Relaxed structures: amorphous SiO2/HfO2 with an oxide layer of 50% Dy and 50% Te

Each slab has the added oxide between SiO2 below and HfO2 above. Learned potentials melted, quenched and relaxed it. DFT then relaxed only its middle, for up to 12 steps.

A slab (Dy4Hf24O110Si24Te4), relaxed in r2SCAN:
166
Lattice="10.5 0 0 0 10.5 0 0 0 30" pbc="T T F"
O 6.931 1.698 5.399
O 6.355 4.455 5.629
O 7.755 9.486 5.623
O 8.863 3.273 5.748
O 6.727 7.056 5.898
Si 7.271 3.165 6.043
O 9.401 7.14 5.986
Si 6.895 0.259 6.201
O 0.881 2.665 6.236
O 5.298 10.439 6.203
O 4.234 6.1 6.313
Si 8.002 7.991 6.285
Si 5.842 5.8 6.444
O 1.516 6.285 6.452
O 3.029 1.208 6.821
O 3.01 3.944 6.843
Si 10.006 3.238 6.885
Si 2.876 5.554 7.037
Si 10.464 6.344 6.992
Si 2.219 2.569 7.155
O 10.113 4.796 7.331
Si 4.367 0.51 7.406
O 7.133 3.147 7.656
O 7.339 0.576 7.759
O 8.03 8.326 7.87
O 6.109 5.636 8.031
O 9.803 2.257 8.204
O 5.075 1.674 8.309
O 10.271 7.116 8.416
O 4.183 9.731 8.368
Si 6.678 1.872 8.526
O 2.779 5.827 8.637
O 1.797 2.549 8.735
Si 8.895 7.682 9.074
Si 0.375 2.038 9.363
Si 6.277 6.379 9.458
O 5.399 7.726 9.477
O 7.865 6.628 9.753
Si 4.723 9.173 9.808
O 0.189 0.517 9.851
O 7.123 2.434 9.979
Si 2.426 5.542 10.183
O 9.507 8.646 10.214
O 0.788 5.66 10.384
O 5.775 10.176 10.493
O 10.485 3.013 10.601
O 5.742 5.355 10.6
O 3.424 8.994 10.804
Si 9.734 10.105 10.813
O 8.193 0.165 10.892
O 2.404 4.049 10.998
O 3.318 6.47 11.112
Si 0.758 4.279 11.244
Te 7.765 2.283 11.763
Si 3.123 7.857 11.924
Si 6.843 10.185 11.882
O 6.579 8.551 12.072
O 6.176 1.344 12.184
Si 5.917 4.984 12.151
O 7.241 4.029 12.31
O 10.42 10.184 12.261
O 1.643 7.779 12.565
O 0.221 4.519 12.722
O 4.744 4.262 12.951
O 6.296 6.222 13.138
O 4.243 7.931 13.093
O 2.237 0.694 13.177
Si 0.659 0.644 13.341
Dy 3.611 2.402 13.258
Si 5.848 7.779 13.274
O 7.717 10.346 13.329
O 10.426 2.093 13.392
Si 0.484 3.53 14.007
Si 1.008 7.42 14.039
O 9.949 7.749 14.166
O 2.026 3.328 14.342
O 1.384 6.019 14.726
O 6.381 8.356 14.678
O 5.102 2.263 14.793
O 0.223 10.499 14.822
Dy 8.559 9.192 14.926
O 2.037 8.416 14.965
O 9.92 3.896 15.199
Dy 5.684 4.542 15.211
O 4.743 6.452 15.684
O 7.63 5.563 15.766
Te 1.587 9.832 16.08
Te 9.387 5.437 16.262
Te 5.697 1.366 16.411
Dy 2.694 5.955 16.449
O 4.022 4.199 16.578
Hf 5.633 7.954 16.589
O 6.666 3.035 16.701
O 0.151 8.923 16.824
O 7.523 8.853 16.929
O 3.865 8.747 16.995
O 3.973 1.527 17.128
O 9.171 4.297 17.772
O 1.774 4.335 17.895
Hf 3.514 3.23 18.189
O 2.093 7.194 18.233
O 6.06 6.859 18.285
O 6.136 1.428 18.462
O 9.146 6.999 18.49
O 1.881 1.921 18.566
O 9.024 2.013 18.629
Hf 7.274 3.138 18.748
Hf 0.285 3.194 18.781
Hf 0.386 8.137 18.804
O 5.583 9.282 18.816
Hf 3.603 8.482 19.05
Hf 7.562 8.518 18.964
O 5.143 4.151 19.128
O 1.784 9.609 19.121
O 9.419 9.584 19.169
O 7.516 4.711 19.971
Hf 5.73 5.876 20.034
Hf 5.582 0.431 20.155
Hf 8.954 0.724 20.197
Hf 2.242 0.779 20.192
O 0.024 4.403 20.225
Hf 9.207 5.848 20.212
O 3.88 1.977 20.41
O 4.129 7.101 20.41
O 7.341 9.963 20.439
O 3.818 9.947 20.465
O 0.324 1.668 20.558
O 7.295 2.02 20.58
O 7.385 7.186 20.58
O 0.159 7.325 20.613
O 2.101 0.78 22.262
O 5.604 0.78 22.261
O 9.099 0.774 22.259
O 2.095 6.029 22.26
O 5.602 6.031 22.257
O 9.104 6.024 22.258
O 5.601 3.306 22.448
O 5.601 8.557 22.449
O 2.102 3.305 22.45
O 9.101 3.3 22.454
O 2.101 8.555 22.451
O 9.103 8.551 22.451
Hf 0.351 2.186 22.742
Hf 3.851 2.189 22.743
Hf 7.35 2.187 22.744
Hf 0.35 7.435 22.744
Hf 3.849 7.441 22.74
Hf 7.35 7.438 22.738
Hf 2.101 4.772 23.842
Hf 5.601 4.774 23.839
Hf 9.101 4.772 23.842
Hf 2.101 10.022 23.843
Hf 5.602 10.023 23.842
Hf 9.101 10.02 23.842
O 0.349 0.812 24.214
O 3.851 0.814 24.213
O 7.351 0.814 24.218
O 0.348 6.062 24.218
O 3.849 6.064 24.21
O 7.35 6.065 24.21
O 0.352 3.621 24.268
O 3.852 3.623 24.268
O 7.348 3.624 24.268
O 0.352 8.871 24.27
O 3.852 8.872 24.27
O 7.35 8.872 24.265

A slab (Dy4Hf24O110Si24Te4), relaxed in r2SCAN:
166
Lattice="10.5 0 0 0 10.5 0 0 0 30" pbc="T T F"
O 0.493 5.216 5.439
O 2.573 7.153 5.626
O 10.473 7.84 5.881
O 10.097 2.412 6.042
Si 1.056 6.641 6.064
O 5.292 7.533 6.146
O 3.752 9.564 6.178
O 7.954 8.522 6.292
Si 0.107 3.94 6.431
O 7.368 5.939 6.506
Si 3.743 7.962 6.479
O 5.491 1.182 6.645
Si 6.806 7.455 6.762
Si 9.496 8.738 6.834
O 10.063 10.273 6.769
O 2.925 1.389 6.917
Si 4.159 0.345 7.071
O 1.523 3.655 7.135
O 8.011 1.134 7.178
Si 9.605 1.288 7.15
O 6.892 3.44 7.299
O 9.396 4.462 7.368
Si 7.82 4.749 7.531
Si 6.64 1.864 7.576
O 1.114 6.364 7.656
Si 2.595 2.684 7.808
O 3.295 7.754 8.043
O 3.906 3.559 8.127
O 6.683 7.696 8.373
O 9.544 8.254 8.395
O 10.08 1.79 8.644
O 5.128 5.672 8.595
O 4.412 10.347 8.607
Si 2.109 6.927 8.788
O 7.615 5.301 9.05
O 6.284 1.548 9.141
O 2.072 2.208 9.244
Si 4.027 4.717 9.248
Si 6.416 6.373 9.258
O 2.727 5.625 9.546
Si 5.263 0.494 9.788
O 1.233 7.803 9.812
Si 0.575 2.202 9.9
Si 10.132 8.089 9.903
O 6.024 9.794 10.539
O 4.614 4.045 10.59
O 9.903 9.404 10.749
O 4.363 1.33 10.81
O 0.456 3.567 10.769
O 6.171 6.704 10.805
O 9.388 6.985 10.826
O 0.272 1.152 11.083
Si 4.3 2.778 11.529
Si 9.697 0.147 11.72
O 8.086 0.402 11.719
Si 6.816 9.936 11.933
O 2.928 2.869 12.275
Si 10.437 3.735 12.338
Si 6.635 6.986 12.307
O 8.95 3.167 12.421
Si 9.469 6.565 12.411
O 10.47 5.34 12.509
O 7.228 8.474 12.453
O 5.573 2.746 12.639
O 7.877 5.998 12.727
O 5.721 0.014 12.994
O 5.313 6.8 13.232
O 10.085 10.485 13.254
O 9.889 7.566 13.56
Si 5.657 1.462 13.707
O 0.664 3.299 13.774
Dy 7.523 3.78 13.808
Dy 2.71 3.106 14.322
O 7.092 1.701 14.357
Te 2.938 9.336 14.402
O 3.494 5.09 14.541
O 4.343 1.587 14.63
O 1.714 0.32 14.695
Si 0.05 0.192 14.783
O 1.925 7.883 14.921
Te 4.789 6.254 15.008
O 6.107 4.983 15.119
O 9.984 1.531 15.458
Hf 10.425 7.403 15.558
O 10.107 9.42 15.639
O 8.583 4.037 15.848
O 8.536 6.739 15.91
O 3.837 9.606 15.985
Hf 0.091 3.386 16.065
O 0.599 5.368 16.075
Te 7.692 0.322 16.239
O 1.972 2.571 16.504
O 6.712 9.247 16.535
O 6.339 1.57 16.713
Dy 4.034 1.195 16.83
Te 7.769 5.384 17.017
O 0.416 7.761 17.593
O 10.351 3.353 18.127
O 4.739 2.913 18.243
O 2.602 0.31 18.348
O 7.915 0.359 18.258
Dy 1.028 5.613 18.287
O 9.155 5.773 18.315
O 7.62 3.663 18.421
O 5.432 7.379 18.396
O 5.24 0.183 18.54
O 0.144 0.244 18.561
Hf 6.425 9.018 18.597
Hf 1.377 2.035 18.843
Hf 6.553 2.019 18.783
Hf 1.379 9.014 18.834
O 2.53 7.062 18.858
O 2.281 3.959 19.038
O 8.105 8.701 19.674
Hf 9.254 0.186 19.949
Hf 9.056 3.754 19.937
Hf 4.149 7.274 19.948
Hf 3.97 3.585 19.983
Hf 3.909 0.214 20.086
Hf 8.986 6.88 20.142
O 8.072 1.91 20.218
O 2.763 1.873 20.348
O 2.851 9.037 20.264
O 0.061 2.003 20.431
O 4.796 5.403 20.393
O 0.054 5.473 20.391
O 0.08 8.889 20.402
O 5.358 1.952 20.506
O 5.394 8.989 20.466
O 7.898 5.375 20.555
O 4.167 0.183 22.128
O 9.418 0.18 22.124
O 4.167 3.687 22.13
O 9.419 3.682 22.12
O 4.167 7.183 22.131
O 9.416 7.181 22.121
O 1.447 0.18 22.327
O 6.697 0.179 22.314
O 1.448 3.678 22.324
O 6.697 3.68 22.315
O 1.447 7.181 22.326
O 6.694 7.177 22.322
Hf 0.334 1.929 22.609
Hf 5.582 1.929 22.605
Hf 0.335 5.429 22.606
Hf 5.58 5.427 22.613
Hf 0.334 8.929 22.609
Hf 5.582 8.929 22.608
Hf 2.921 0.179 23.715
Hf 8.168 0.177 23.706
Hf 2.92 3.679 23.716
Hf 8.17 3.677 23.705
Hf 2.92 7.18 23.717
Hf 8.171 7.176 23.707
O 1.775 1.93 24.141
O 4.217 1.933 24.082
O 7.024 1.927 24.129
O 9.465 1.932 24.08
O 1.774 5.43 24.136
O 4.217 5.43 24.092
O 7.025 5.425 24.135
O 9.466 5.427 24.077
O 1.776 8.93 24.14
O 4.219 8.932 24.086
O 7.025 8.93 24.13
O 9.466 8.926 24.08

A slab (Dy4Hf24O110Si24Te4), relaxed in r2SCAN:
166
Lattice="10.5 0 0 0 10.5 0 0 0 30" pbc="T T F"
O 1.396 0.926 5.467
O 4.021 1.155 5.509
O 2.792 8.955 5.514
O 6.609 2.054 5.663
O 0.823 3.657 5.773
Si 2.76 0.124 5.927
O 9.337 1.757 5.915
O 4.731 3.863 6.037
O 4.261 6.503 5.964
Si 0.438 2.083 6.157
Si 5.057 2.26 6.195
Si 2.963 7.455 6.345
O 1.676 6.366 6.362
O 9.622 5.495 6.574
Si 7.914 2.068 6.668
Si 0.707 5.04 6.711
Si 5.08 5.308 6.762
O 6.716 5.609 6.775
Si 8.201 5.135 7.344
O 8.079 3.522 7.372
O 2.84 0.066 7.547
O 0.707 1.94 7.739
O 5.08 1.998 7.808
O 3.342 8.028 7.822
O 7.493 1.018 7.858
O 5.368 9.921 8.121
O 1.086 4.467 8.223
O 4.499 5.243 8.292
Si 3.788 9.513 8.315
Si 6.01 0.874 8.537
O 8.447 5.785 8.801
Si 0.792 3.009 8.942
O 2.438 3.054 9.408
Si 3.658 4.21 9.449
O 3.462 9.83 9.859
O 10.202 2.724 10.048
O 6.299 0.96 10.078
O 8.212 8.105 10.134
O 4.765 3.314 10.276
Si 8.039 6.471 10.261
O 9.589 0.084 10.383
O 3.062 5.388 10.4
O 6.552 5.928 10.777
Si 9.828 1.534 11.106
Si 8.852 9.274 11.118
O 2.558 7.875 11.314
Si 3.322 9.311 11.347
Si 7.014 0.983 11.522
O 8.984 6.083 11.528
O 8.347 1.934 11.68
Si 3.019 6.346 11.673
Si 4.704 2.758 11.819
O 7.548 9.991 11.871
O 9.932 8.7 12.118
O 4.743 9.147 12.066
O 0.534 1.567 12.194
O 3.218 2.222 12.201
Si 5.887 5.512 12.235
O 2.296 10.218 12.245
O 5.794 1.654 12.338
O 4.511 6.417 12.332
O 5.181 4.083 12.615
O 1.729 5.992 12.595
Si 2.027 1.268 12.826
Si 8.727 6.013 13.155
O 7.147 5.492 13.287
Dy 1.06 8.367 13.43
O 9.951 5.009 13.597
Si 4.768 8.781 13.673
Si 0.995 5.369 13.955
O 3.3 8.215 14.111
O 1.765 3.986 14.228
O 8.778 7.219 14.215
O 5.985 7.91 14.201
O 4.811 10.311 14.287
O 2.068 1.282 14.41
O 0.164 9.793 14.802
O 1.165 6.628 14.958
Te 8.824 10.136 15.013
Te 3.358 3.584 15.24
O 3.711 5.35 15.625
Dy 7.232 7.302 15.83
O 6.622 0.674 16.037
O 9.345 1.149 15.989
Te 4.843 0.142 16.144
Te 7.492 2.772 16.148
Dy 3.011 7.364 16.127
Dy 1.07 0.857 16.393
O 8.633 8.912 16.446
O 2.216 3.042 16.629
O 5.8 3.597 16.618
O 8.806 4.066 16.64
O 5.312 8.842 16.618
O 2.222 9.381 16.715
O 7.574 2.256 18.039
O 7.243 7.475 18.167
O 0.398 2.345 18.291
O 3.696 7.585 18.314
O 0.364 7.719 18.398
O 0.286 10.245 18.378
O 3.877 2.376 18.485
O 0.427 4.902 18.498
O 3.814 4.883 18.472
O 7.301 10.011 18.598
O 3.956 10.149 18.585
Hf 2.118 3.577 18.746
Hf 5.507 3.68 18.714
Hf 9.207 3.721 18.67
O 7.32 4.752 18.667
Hf 9.093 8.868 18.667
Hf 5.587 8.835 18.81
Hf 2.049 8.931 18.764
Hf 7.401 0.988 19.963
Hf 0.32 1.069 19.969
Hf 3.904 1.06 20.015
Hf 7.318 6.239 19.966
Hf 0.35 6.315 19.958
Hf 3.776 6.259 19.978
O 5.759 2.172 20.082
O 9.071 2.204 20.113
O 9.014 7.442 20.087
O 2.074 2.184 20.221
O 2.083 7.444 20.246
O 5.563 7.401 20.18
O 2.111 4.904 20.424
O 5.513 4.907 20.433
O 9.149 4.943 20.405
O 9.15 10.135 20.383
O 2.058 10.188 20.392
O 5.611 10.152 20.473
O 0.343 0.811 22.097
O 3.853 0.811 22.099
O 7.342 0.811 22.1
O 0.347 6.062 22.097
O 3.851 6.06 22.098
O 7.345 6.061 22.098
O 0.347 3.531 22.286
O 3.849 3.53 22.288
O 7.351 3.531 22.29
O 0.343 8.782 22.3
O 3.846 8.781 22.297
O 7.341 8.78 22.299
Hf 2.099 4.645 22.575
Hf 5.599 4.648 22.575
Hf 9.098 4.646 22.576
Hf 2.094 9.893 22.581
Hf 5.594 9.898 22.586
Hf 9.091 9.894 22.583
Hf 0.345 2.058 23.68
Hf 3.847 2.059 23.682
Hf 7.347 2.06 23.684
Hf 0.343 7.305 23.686
Hf 3.845 7.306 23.686
Hf 7.341 7.305 23.687
O 2.095 0.759 24.053
O 5.595 0.763 24.062
O 9.092 0.76 24.056
O 2.096 3.201 24.099
O 5.597 3.205 24.101
O 9.099 3.203 24.106
O 2.094 6.006 24.053
O 5.596 6.008 24.057
O 9.095 6.008 24.055
O 2.095 8.448 24.109
O 9.091 8.449 24.111
O 5.592 8.452 24.115

A slab (Dy4Hf24O110Si24Te4), relaxed in r2SCAN:
166
Lattice="10.5 0 0 0 10.5 0 0 0 30" pbc="T T F"
O 1.267 0.123 5.446
O 6.557 0.323 5.641
O 2.345 2.781 5.618
O 0.49 7.967 5.551
O 9.202 10.196 5.687
O 3.813 0.568 5.758
O 9.549 5.747 5.939
O 5.148 8.707 6.047
Si 0.176 9.542 6.018
Si 2.338 1.19 6.076
O 1.743 5.409 6.103
O 7.135 4.186 6.264
O 4.388 4.452 6.331
Si 0.481 6.482 6.336
Si 5.132 10.328 6.303
O 7.004 6.656 6.36
Si 2.765 4.144 6.473
Si 8.097 5.47 6.64
Si 7.849 10.387 6.571
Si 6.256 7.944 6.978
Si 5.749 4.013 7.155
O 7.51 8.94 7.242
O 0.181 9.492 7.632
O 1.971 1.234 7.659
O 5.652 2.505 7.709
O 7.8 0.941 7.833
O 5.297 0.058 7.929
O 0.517 6.892 7.91
O 2.685 3.723 8.043
O 8.501 5.274 8.215
O 5.387 7.601 8.309
Si 6.307 1.23 8.48
O 5.978 4.854 8.545
Si 0.326 8.301 8.701
Si 2.272 2.344 8.789
O 1.909 8.607 9.169
Si 7.327 5.161 9.39
O 0.975 2.612 9.717
O 3.456 1.826 9.774
Si 5.605 7.579 9.888
O 6.416 1.332 10.05
O 10.005 8.291 10.111
O 6.695 6.395 10.278
O 6.454 8.9 10.323
O 7.944 4.069 10.387
O 4.078 7.591 10.508
Si 2.727 8.55 10.547
O 3.187 10.021 11.063
Si 3.294 1.118 11.233
Si 0.935 2.942 11.323
Si 6.297 1.274 11.644
O 1.657 7.923 11.606
O 1.512 4.379 11.699
O 9.859 2.777 11.768
Si 10.24 8.158 11.774
Si 7.03 8.908 11.838
Si 8.396 3.513 11.854
O 4.711 1.419 12.031
O 1.993 1.79 11.956
O 8.459 8.211 12.124
O 7.187 2.463 12.258
O 6.968 10.456 12.301
O 10.31 6.744 12.604
O 5.931 8.026 12.635
O 0.003 9.492 12.773
Dy 1.876 6.084 12.885
O 8.296 4.623 12.972
Dy 8.505 6.456 13.906
Te 4.545 3.69 13.994
O 3.977 7.027 14.107
Si 5.326 7.959 14.143
O 2.886 4.531 14.254
Si 10.432 9.491 14.381
O 5.031 9.366 14.817
O 6.678 7.294 14.887
O 9.634 8.172 14.972
O 9.865 0.32 15.086
O 4.118 2.249 15.118
O 5.231 4.9 15.221
O 1.402 6.324 15.175
O 1.369 9.153 15.162
Te 7.154 1.734 15.251
O 8.928 2.627 15.327
O 1.07 2.181 15.933
Hf 3.551 5.951 15.872
Si 10.069 1.65 16.026
O 8.255 5.635 16.184
Te 0.792 7.714 16.302
O 6.574 3.05 16.36
O 7.147 0.353 16.521
Hf 2.874 2.317 16.743
O 5.107 7.049 16.857
Dy 4.924 9.505 16.916
Te 7.065 6.914 16.964
O 2.687 7.61 16.955
O 3.089 4.353 17.107
O 3.286 0.407 17.204
O 9.464 1.637 17.547
Dy 8.148 3.78 17.786
O 6.819 5.556 18.399
O 9.245 9.323 18.522
O 6.461 9.581 18.513
Hf 8.056 0.386 18.636
O 1.641 2.272 18.707
O 4.061 2.416 18.659
O 7.048 2.24 18.831
O 1.42 5.803 18.769
O 1.468 9.302 18.843
Hf 2.607 7.52 19.076
O 4 9.014 19.143
Hf 2.849 0.456 19.244
Hf 2.954 4.192 19.227
O 4.003 6.092 19.352
O 9.687 4.004 19.59
Hf 10.402 9.245 20.122
O 9.514 0.727 20.171
Hf 0.236 2.304 20.212
Hf 5.607 2.316 20.216
O 9.585 7.365 20.243
Hf 5.796 5.634 20.268
Hf 0.111 5.741 20.303
Hf 5.641 9.39 20.315
O 4.388 0.609 20.494
O 4.438 4.005 20.541
O 6.913 0.451 20.701
O 6.437 7.524 20.704
O 1.522 0.605 20.759
O 1.566 4.014 20.757
O 6.899 4.03 20.774
O 1.614 7.478 20.792
O 0.385 2.271 22.394
O 5.631 2.277 22.4
O 0.377 5.775 22.398
O 5.628 5.771 22.385
O 0.378 9.266 22.4
O 5.631 9.267 22.393
O 2.909 2.269 22.593
O 8.158 2.273 22.588
O 2.902 5.771 22.586
O 8.156 5.774 22.597
O 2.906 9.269 22.588
O 8.157 9.274 22.601
Hf 1.794 0.519 22.879
Hf 7.045 0.523 22.884
Hf 1.793 4.02 22.877
Hf 7.042 4.024 22.878
Hf 1.788 7.521 22.882
Hf 7.044 7.522 22.878
Hf 4.377 2.271 23.982
Hf 9.629 2.273 23.977
Hf 4.379 5.77 23.97
Hf 9.627 5.772 23.985
Hf 4.377 9.268 23.975
Hf 9.629 9.272 23.987
O 0.422 0.522 24.35
O 0.422 4.024 24.35
O 5.67 7.517 24.346
O 3.231 0.518 24.406
O 5.67 0.52 24.351
O 8.482 0.529 24.412
O 3.231 4.022 24.403
O 5.671 4.027 24.35
O 8.48 4.021 24.407
O 0.421 7.523 24.36
O 3.23 7.52 24.402
O 8.479 7.523 24.412

A slab (Dy4Hf24O110Si24Te4), relaxed in r2SCAN:
166
Lattice="10.5 0 0 0 10.5 0 0 0 30" pbc="T T F"
O 7.506 3.908 5.275
O 5.923 6.235 5.465
O 10.264 2.8 5.552
Si 6.281 4.722 6.036
Si 8.931 3.667 6.061
O 4.933 3.802 6.108
O 3.517 6.931 6.094
O 5.306 8.948 6.107
O 1.143 0.468 6.182
O 2.437 2.69 6.189
Si 5.055 7.336 6.33
O 4.754 1.205 6.4
O 9.44 5.187 6.371
Si 0.943 2.064 6.468
O 1.452 8.335 6.589
Si 3.985 2.627 6.737
O 1.377 5.684 6.913
Si 2.263 7.018 7.097
Si 4.836 10.209 7.065
Si 1.723 9.815 7.167
O 8.547 2.899 7.444
O 6.855 5.044 7.525
O 3.308 9.922 7.492
Si 10.419 5.594 7.592
O 5.298 7.05 7.917
O 0.447 2.175 8.037
O 3.798 2.827 8.342
O 10.167 6.987 8.369
O 5.816 10.239 8.371
Si 6.586 6.3 8.51
Si 9.658 3 8.622
O 7.691 7.498 8.575
O 1.031 9.946 8.589
O 2.628 7.058 8.677
O 10.247 4.505 8.774
Si 9.068 7.501 9.421
O 6.824 1.855 9.728
Si 5.882 0.536 9.753
Si 3.582 2.449 9.873
O 6.37 5.806 10.045
O 9.617 8.906 10.001
O 9.265 2.496 10.083
Si 0.624 9.537 10.1
O 4.429 1.11 10.155
Si 2.216 7.002 10.254
O 2.105 2.084 10.391
O 8.979 6.406 10.622
O 1.764 8.505 10.638
O 3.985 3.782 10.678
O 1.013 6.03 10.748
O 6.451 9.99 10.829
Si 7.86 2.366 10.871
O 3.466 6.394 11.11
O 0.564 0.23 11.206
O 7.407 3.81 11.432
Si 6.808 5.317 11.526
Si 1.706 1.252 11.725
Si 10.209 6.222 11.721
Si 3.807 4.949 11.757
O 7.98 1.248 12.04
Si 6.889 0.044 12.306
O 5.32 5.094 12.35
O 2.938 0.378 12.351
O 10 4.838 12.595
O 7.463 6.133 12.743
O 10.247 7.45 12.714
O 5.584 0.845 12.843
O 1.347 2.329 12.911
O 2.859 4.528 13.014
O 7.211 9.311 13.223
Si 4.107 0.75 13.429
Si 2.457 3.146 13.834
O 3.793 2.249 13.925
Dy 8.566 7.842 14.02
Dy 6.255 4.991 14.436
Te 9.917 4.534 14.501
O 8.173 3.813 14.569
O 4.054 10.142 14.622
O 9.751 9.451 14.802
Te 5.205 8.573 14.929
Te 1.073 9.572 14.947
O 1.976 3.471 15.32
O 9.471 6.143 15.311
O 6.848 6.759 15.528
O 1.117 0.816 15.688
O 5.862 3.421 15.717
O 6.405 9.475 15.936
O 8.077 0.967 16.086
Hf 7.534 2.809 16.436
O 4.126 8.011 16.351
O 1.24 8.666 16.554
Hf 1.277 2.396 16.939
O 9.877 2.859 17.054
Hf 7.787 6.573 17.338
O 8.053 4.528 17.44
O 8.56 8.418 17.444
Hf 7.611 10.208 17.465
O 6.626 1.814 18.088
O 1.333 4.149 18.177
O 1.731 1.067 18.385
O 6.088 6.806 18.396
Hf 4.265 8.068 18.352
Dy 0.568 9.527 18.399
O 5.86 9.629 18.613
O 9.237 0.275 18.746
Hf 9.769 4.079 18.717
O 9.352 6.09 18.849
O 3.068 6.493 18.919
O 2.785 9.272 19.17
O 5.901 4.34 19.284
Te 6.299 2.617 19.792
Hf 2.525 4.648 19.802
O 8.193 2.881 19.92
O 3.245 2.779 19.982
O 0.109 2.859 20.079
O 0.273 8.188 20.141
Hf 2.624 0.945 20.243
Hf 5.977 6.142 20.402
O 4.778 7.912 20.443
Hf 9.503 1.278 20.49
O 7.479 7.975 20.507
Hf 9.212 7.041 20.595
Hf 6.091 9.513 20.564
Dy 2.326 7.649 20.709
O 0.804 0.274 20.94
O 1.072 5.523 20.869
O 4.34 0.091 21.004
O 7.704 0.208 21.023
O 4.175 5.346 21.027
O 7.805 5.47 21.043
O 2.531 6.671 22.641
O 6.029 6.675 22.641
O 9.535 6.671 22.645
O 2.533 1.423 22.657
O 6.033 1.427 22.657
O 9.534 1.422 22.659
O 2.532 4.141 22.842
O 6.034 4.146 22.844
O 9.536 4.142 22.84
O 2.532 9.396 22.849
O 9.532 9.396 22.848
O 6.034 9.4 22.852
Hf 0.783 0.01 23.14
Hf 4.283 0.01 23.139
Hf 7.784 0.012 23.142
Hf 0.785 5.258 23.123
Hf 4.282 5.257 23.123
Hf 7.786 5.258 23.121
Hf 2.533 2.673 24.24
Hf 6.034 2.676 24.239
Hf 9.535 2.676 24.239
Hf 2.531 7.917 24.23
Hf 6.032 7.918 24.23
Hf 9.532 7.92 24.232
O 0.786 1.377 24.616
O 4.284 1.376 24.615
O 7.784 1.378 24.616
O 0.786 6.622 24.6
O 4.281 6.621 24.598
O 7.781 6.623 24.594
O 0.783 3.82 24.658
O 4.282 3.819 24.656
O 7.786 3.821 24.654
O 0.781 9.064 24.662
O 4.281 9.062 24.66
O 7.783 9.064 24.663
